Relaxed surfaces of CuGeON (Pmc21)

Miller indices refer to the conventional cell with roughly a = 3.1 Å, b = 6.5 Å, c = 5.1 Å. A slab's termination, or an adsorbate's site, needn't be the most stable one. Unless it was free, the lattice is the bulk crystal's, which may come from another functional.

A (011) slab (6 Cu, 6 Ge, 6 N and 6 O atoms), relaxed in r2SCAN+rVV10 with the first 8 atoms held:
24
Lattice="3.0546 0 0 0 8.405 0 0 0 25.1894" pbc="T T F"
O 1.527 5.589 11.103
Ge 1.527 3.857 11.397
N 0 7.932 11.886
Cu 0 1.373 12.178
N 0 3.267 12.233
Ge 1.527 6.964 12.218
O 1.527 6.196 13.797
Cu 0 3.028 14.086
O 1.527 3.234 7.103
N 0 5.666 7.929
Ge 1.527 4.757 8.05
Cu 0 7.509 8.001
Ge 1.527 1.984 8.335
N 0 0.973 8.409
O 1.527 3.439 9.579
Cu 0 0.164 10.127
O 1.527 0.277 15.004
Ge 1.527 6.947 15.417
N 0 2.617 15.93
Cu 0 4.488 16.245
Ge 1.527 1.596 16.256
N 0 6.391 16.296
Cu 0 7.882 17.618
O 1.527 0.746 17.786
